Relaxed structures: P-62m TaN(10-10) on P3121 BaZnO2(0001)

4 cells of TaN(10-10) on 2 of BaZnO2(0001), with [1-213] along [11-20]; the film is strained by +0.9% and −2.2% in the plane and +0.9% along its normal. The learned potential PET-MAD placed the film on the substrate, for up to three pairs of terminations. DFT then relaxed up to 6 Å on each side of the interface, with the rest of the substrate held and the rest of the film rigid, and the same atoms of each slab alone.

The strained slab of P-62m TaN(10-10) alone (36 N and 36 Ta atoms), relaxed in r2SCAN+rVV10:
72
Lattice="5.8628 0 0 0 10.1546 0 0 0 25.6" pbc="T T F"
Ta 1.15 1.005 6.906
Ta 5.547 3.544 6.906
Ta 4.081 6.083 6.906
Ta 2.615 8.621 6.906
N 2.806 1.96 6.974
N 1.34 4.498 6.974
N 5.737 7.037 6.974
N 4.271 9.576 6.974
Ta 4.007 0.96 8.352
Ta 2.542 3.499 8.352
Ta 1.076 6.038 8.352
Ta 5.473 8.576 8.352
N 0.273 0.496 8.633
N 4.67 3.035 8.633
N 3.204 5.573 8.633
N 1.738 8.112 8.633
N 2.45 1.754 9.665
N 0.984 4.292 9.665
N 5.381 6.831 9.665
N 3.915 9.369 9.665
Ta 0.378 2.25 9.908
Ta 4.775 4.789 9.908
Ta 3.309 7.327 9.908
Ta 1.843 9.866 9.908
N 0.646 0.711 11.416
Ta 3.298 2.245 11.423
N 5.043 3.249 11.416
Ta 1.833 4.784 11.423
N 3.577 5.788 11.416
Ta 0.367 7.323 11.423
N 2.112 8.327 11.416
Ta 4.764 9.861 11.423
Ta 0.369 2.241 12.917
Ta 4.766 4.779 12.917
Ta 3.3 7.318 12.917
Ta 1.834 9.857 12.917
N 2.45 1.759 13.198
N 0.984 4.297 13.198
N 5.381 6.836 13.198
N 3.916 9.375 13.198
N 0.25 0.49 14.156
N 4.647 3.029 14.156
N 3.181 5.567 14.156
N 1.715 8.106 14.156
Ta 4.037 0.981 14.444
Ta 2.571 3.52 14.444
Ta 1.105 6.059 14.444
Ta 5.502 8.597 14.444
Ta 1.096 0.977 15.929
Ta 5.493 3.516 15.929
Ta 4.027 6.055 15.929
Ta 2.562 8.593 15.929
N 2.848 1.988 15.968
N 1.382 4.527 15.968
N 5.779 7.066 15.968
N 4.313 9.604 15.968
Ta 4.091 1.011 17.469
Ta 2.625 3.55 17.469
Ta 1.159 6.088 17.469
Ta 5.556 8.627 17.469
N 0.308 0.521 17.807
N 4.705 3.06 17.807
N 3.24 5.599 17.807
N 1.774 8.137 17.807
N 2.551 1.814 18.773
Ta 0.572 2.362 18.752
N 1.085 4.352 18.773
Ta 4.969 4.901 18.752
N 5.482 6.891 18.773
Ta 3.503 7.44 18.752
N 4.017 9.43 18.773
Ta 2.038 9.978 18.752

The interface (18 Ba, 36 N, 36 O, 36 Ta and 18 Zn atoms), relaxed in r2SCAN+rVV10:
144
Lattice="5.8628 0 0 0 10.1546 0 0 0 46.08" pbc="T T F"
O 5.829 4.322 6.761
Zn 1.423 3.203 6.931
O 3.321 9.894 6.854
Zn 3.98 8.304 6.987
O 2.862 4.275 7.399
Ba 4.511 1.972 7.468
Ba 1.396 6.399 7.536
O 4.568 6.869 7.808
O 1.214 1.614 7.938
Zn 4.553 4.903 8.105
Zn 2.217 0.091 8.526
O 1.621 8.682 9.436
O 4.619 3.694 9.636
O 3.691 0.719 9.898
Ba 1.882 3.459 9.922
O 0.877 5.792 9.985
Ba 4.9 8.518 9.955
Zn 4.649 2.127 10.827
Zn 1.766 7.203 10.815
O 0.509 2.146 11.718
O 3.44 7.223 11.718
Ba 2.027 0 11.996
Ba 4.959 5.077 11.996
O 3.44 2.932 12.275
O 0.509 8.009 12.275
Zn 1.716 2.972 13.113
Zn 4.647 8.05 13.113
O 0.819 4.445 13.952
O 3.75 9.522 13.952
Ba 4.849 1.756 14.23
Ba 1.918 6.833 14.23
O 1.604 1.513 14.508
O 4.535 6.591 14.508
Zn 2.43 0 15.347
Zn 5.362 5.077 15.347
O 4.535 3.564 16.185
O 1.604 8.641 16.185
Ba 1.918 3.322 16.464
Ba 4.849 8.399 16.464
O 3.75 0.632 16.742
O 0.819 5.71 16.742
Zn 4.647 2.105 17.581
Zn 1.716 7.182 17.581
O 0.509 2.146 18.419
O 3.44 7.223 18.419
Ba 2.027 0 18.697
Ba 4.959 5.077 18.697
O 3.44 2.932 18.976
O 0.509 8.009 18.976
Zn 1.716 2.972 19.814
Zn 4.647 8.05 19.814
O 0.881 4.429 20.733
O 3.737 9.46 20.734
Ba 4.814 1.723 20.95
Ba 1.89 6.854 21.025
O 1.583 1.504 21.135
O 4.567 6.532 21.163
Zn 5.369 5.015 22.031
Zn 2.331 10.103 21.96
O 1.278 8.775 22.748
O 4.428 3.566 22.809
Ba 1.925 3.107 23.124
Ba 4.821 8.09 23.216
O 3.406 0.839 23.43
O 0.73 5.817 23.561
Zn 4.735 1.174 24.614
Ba 4.933 4.474 25.19
Zn 1.815 5.756 25.181
Ba 1.969 9.466 25.156
O 0.33 2.027 25.39
O 3.288 7.129 25.406
O 4.869 9.59 25.52
Ta 0.611 1.9 27.346
Ta 3.498 6.936 27.342
N 2.264 0.883 27.445
N 3.738 3.425 27.448
Ta 5.016 9.443 27.409
Ta 2.056 4.398 27.506
N 5.184 5.96 27.472
N 0.853 8.483 27.468
Ta 3.443 1.897 28.844
Ta 4.902 4.436 28.873
Ta 0.505 6.982 28.857
Ta 1.984 9.516 28.876
N 5.541 2.375 29.139
N 1.131 4.935 29.201
N 2.614 7.46 29.157
N 4.077 10.005 29.158
N 1.869 1.12 30.158
N 3.326 3.65 30.166
N 4.796 6.196 30.168
N 0.399 8.735 30.165
Ta 5.658 0.623 30.41
Ta 1.259 3.155 30.417
Ta 2.728 5.701 30.421
Ta 4.192 8.238 30.416
Ta 2.719 0.625 31.926
N 0.063 2.159 31.926
Ta 4.181 3.161 31.928
N 1.53 4.696 31.932
Ta 5.649 5.7 31.93
N 2.994 7.239 31.928
Ta 1.25 8.241 31.928
N 4.462 9.776 31.927
Ta 5.649 0.629 33.426
Ta 1.252 3.168 33.426
Ta 2.717 5.707 33.426
Ta 4.183 8.245 33.426
N 1.867 1.112 33.706
N 3.333 3.65 33.706
N 4.799 6.189 33.706
N 0.402 8.728 33.706
N 5.53 2.38 34.665
N 1.133 4.919 34.665
N 2.598 7.458 34.665
N 4.064 9.996 34.665
Ta 3.454 1.889 34.952
Ta 4.92 4.428 34.952
Ta 0.522 6.966 34.952
Ta 1.988 9.505 34.952
Ta 0.513 1.893 36.437
Ta 1.979 4.431 36.437
Ta 3.445 6.97 36.437
Ta 4.91 9.509 36.437
N 2.265 0.882 36.476
N 3.731 3.421 36.476
N 5.196 5.959 36.476
N 0.799 8.498 36.476
Ta 3.508 1.859 37.977
Ta 4.974 4.398 37.977
Ta 0.577 6.936 37.977
Ta 2.042 9.475 37.977
N 5.588 2.349 38.315
N 1.191 4.887 38.315
N 2.657 7.426 38.315
N 4.123 9.965 38.315
Ta 5.852 0.508 39.261
N 1.968 1.057 39.282
Ta 1.455 3.047 39.261
N 3.434 3.595 39.282
Ta 2.921 5.585 39.261
N 4.9 6.134 39.282
Ta 4.386 8.124 39.261
N 0.503 8.673 39.282

The interface (18 Ba, 36 N, 36 O, 36 Ta and 18 Zn atoms), relaxed in r2SCAN+rVV10:
144
Lattice="5.8628 0 0 0 10.1546 0 0 0 46.08" pbc="T T F"
O 0.477 2.327 6.639
Ba 5.31 4.642 6.566
Ba 1.732 0.103 6.798
O 0.627 8.069 7.178
O 3.474 3.701 7.633
Zn 1.759 3.035 7.895
Zn 4.928 8.237 8.102
O 3.646 9.53 8.486
O 0.676 4.419 8.789
Ba 4.808 1.912 8.937
Ba 1.965 6.718 9.01
O 1.623 1.456 9.21
O 4.551 6.75 9.319
Zn 5.265 5.138 10.099
Zn 2.476 10.129 10.06
O 1.669 8.636 10.942
O 4.51 3.641 11.035
Ba 1.891 3.332 11.187
Ba 4.895 8.448 11.321
O 3.77 0.65 11.456
O 0.812 5.743 11.486
Zn 4.647 2.105 12.336
Zn 1.716 7.182 12.336
O 0.509 2.146 13.175
O 3.44 7.223 13.175
Ba 2.027 0 13.453
Ba 4.959 5.077 13.453
O 3.44 2.932 13.732
O 0.509 8.009 13.732
Zn 1.716 2.972 14.57
Zn 4.647 8.05 14.57
O 0.819 4.445 15.409
O 3.75 9.522 15.409
Ba 4.849 1.756 15.687
Ba 1.918 6.833 15.687
O 1.604 1.513 15.965
O 4.535 6.591 15.965
Zn 2.43 0 16.804
Zn 5.362 5.077 16.804
O 4.535 3.564 17.642
O 1.604 8.641 17.642
Ba 1.918 3.322 17.921
Ba 4.849 8.399 17.921
O 3.75 0.632 18.199
O 0.819 5.71 18.199
Zn 4.647 2.105 19.038
Zn 1.716 7.182 19.038
O 0.509 2.146 19.876
O 3.44 7.223 19.876
Ba 2.027 0 20.154
Ba 4.959 5.077 20.154
O 3.44 2.932 20.433
O 0.509 8.009 20.433
Zn 1.716 2.975 21.225
Zn 4.647 8.035 21.287
O 0.737 4.332 22.101
O 3.761 9.517 22.21
Ba 4.883 1.757 22.3
Ba 1.94 6.72 22.406
O 1.614 1.402 22.543
O 4.626 6.57 22.677
Zn 5.292 5.021 23.581
Zn 2.255 10.109 23.592
O 1.48 8.498 24.184
O 4.577 3.389 24.294
Ba 2.073 3.118 24.432
Ba 4.867 8.668 24.455
O 1.107 5.511 24.685
O 2.928 0.644 25.396
O 4.731 6.541 25.973
Zn 2.049 8.094 26.026
Zn 5.022 2.899 26.157
Ta 0.651 5.796 26.48
Ta 2.903 0.179 27.324
N 3.368 2.418 27.591
Ta 4.26 7.709 27.583
N 4.85 9.78 27.627
Ta 1.337 2.94 27.686
N 1.967 4.867 27.753
N 0.495 7.384 27.768
N 1.211 0.98 28.549
N 5.541 3.505 28.747
N 4.083 6.07 28.747
N 2.665 8.607 28.689
Ta 4.954 1.465 28.886
Ta 0.597 9.121 28.903
Ta 3.581 4.105 28.977
Ta 2.027 6.569 29.022
Ta 2.022 1.457 30.401
N 3.76 2.469 30.438
N 5.244 10.113 30.424
Ta 0.559 4.021 30.48
N 2.311 5.027 30.489
Ta 4.969 6.566 30.482
N 0.844 7.592 30.482
Ta 3.499 9.102 30.457
Ta 4.964 1.484 31.932
Ta 3.506 4.025 31.957
Ta 2.041 6.574 31.976
Ta 0.576 9.116 31.951
N 1.187 1 32.216
N 2.651 8.617 32.247
N 5.58 3.518 32.252
N 4.114 6.071 32.259
N 3.383 2.27 33.2
N 1.917 4.809 33.2
N 0.451 7.348 33.2
N 4.848 9.886 33.2
Ta 2.77 0.214 33.48
Ta 1.304 2.753 33.48
Ta 5.701 5.291 33.48
Ta 4.236 7.83 33.48
Ta 5.7 0.216 34.979
N 1.571 1.217 35.001
Ta 4.234 2.754 34.979
N 0.105 3.756 35.001
Ta 2.768 5.293 34.979
N 4.502 6.294 35.001
Ta 1.303 7.832 34.979
N 3.036 8.833 35.001
Ta 2.789 0.227 36.501
Ta 1.323 2.766 36.501
Ta 5.72 5.304 36.501
Ta 4.254 7.843 36.501
N 3.407 2.277 36.742
N 1.941 4.816 36.742
N 0.476 7.354 36.742
N 4.873 9.893 36.742
N 1.231 1.022 37.821
N 5.628 3.561 37.821
N 4.162 6.099 37.821
N 2.696 8.638 37.821
Ta 4.945 1.472 38.056
Ta 3.479 4.01 38.056
Ta 2.013 6.549 38.056
Ta 0.547 9.088 38.056
N 3.674 2.433 39.418
N 2.208 4.972 39.418
N 0.743 7.511 39.418
N 5.139 10.049 39.418
Ta 2.051 1.49 39.57
Ta 0.585 4.028 39.57
Ta 4.982 6.567 39.57
Ta 3.516 9.105 39.57

The strained slab of P-62m TaN(10-10) alone (36 N and 36 Ta atoms), relaxed in r2SCAN+rVV10:
72
Lattice="5.8628 0 0 0 10.1546 0 0 0 25.6" pbc="T T F"
Ta 2.864 0.221 6.814
Ta 1.399 2.76 6.814
Ta 5.796 5.299 6.814
Ta 4.33 7.837 6.814
N 3.372 2.207 6.932
N 1.907 4.746 6.932
N 0.441 7.285 6.932
N 4.838 9.823 6.932
N 1.152 0.925 7.816
N 5.55 3.463 7.816
N 4.084 6.002 7.816
N 2.618 8.54 7.816
Ta 4.967 1.435 8.184
Ta 3.501 3.974 8.184
Ta 2.035 6.512 8.184
Ta 0.57 9.051 8.184
Ta 2.009 1.419 9.646
Ta 0.543 3.958 9.646
Ta 4.94 6.496 9.646
Ta 3.474 9.035 9.646
N 3.755 2.427 9.676
N 2.289 4.965 9.676
N 0.824 7.504 9.676
N 5.221 10.043 9.676
Ta 4.957 1.429 11.179
Ta 3.492 3.968 11.179
Ta 2.026 6.506 11.179
Ta 0.56 9.045 11.179
N 1.172 0.933 11.437
N 5.569 3.472 11.437
N 4.103 6.01 11.437
N 2.638 8.549 11.437
N 3.37 2.208 12.407
N 1.904 4.747 12.407
N 0.438 7.286 12.407
N 4.835 9.824 12.407
Ta 2.757 0.152 12.687
Ta 1.291 2.691 12.687
Ta 5.688 5.229 12.687
Ta 4.222 7.768 12.687
Ta 5.686 0.154 14.186
N 1.557 1.155 14.208
Ta 4.221 2.692 14.186
N 0.092 3.694 14.208
Ta 2.755 5.231 14.186
N 4.489 6.232 14.208
Ta 1.289 7.77 14.186
N 3.023 8.771 14.208
Ta 2.776 0.165 15.708
Ta 1.31 2.704 15.708
Ta 5.707 5.242 15.708
Ta 4.241 7.781 15.708
N 3.394 2.215 15.949
N 1.928 4.754 15.949
N 0.463 7.292 15.949
N 4.86 9.831 15.949
N 1.218 0.96 17.028
N 5.615 3.499 17.028
N 4.149 6.037 17.028
N 2.683 8.576 17.028
Ta 4.931 1.41 17.262
Ta 3.466 3.948 17.262
Ta 2 6.487 17.262
Ta 0.534 9.026 17.262
N 3.661 2.371 18.625
N 2.195 4.91 18.625
N 0.729 7.449 18.625
N 5.126 9.987 18.625
Ta 2.038 1.428 18.777
Ta 0.572 3.966 18.777
Ta 4.969 6.505 18.777
Ta 3.503 9.044 18.777
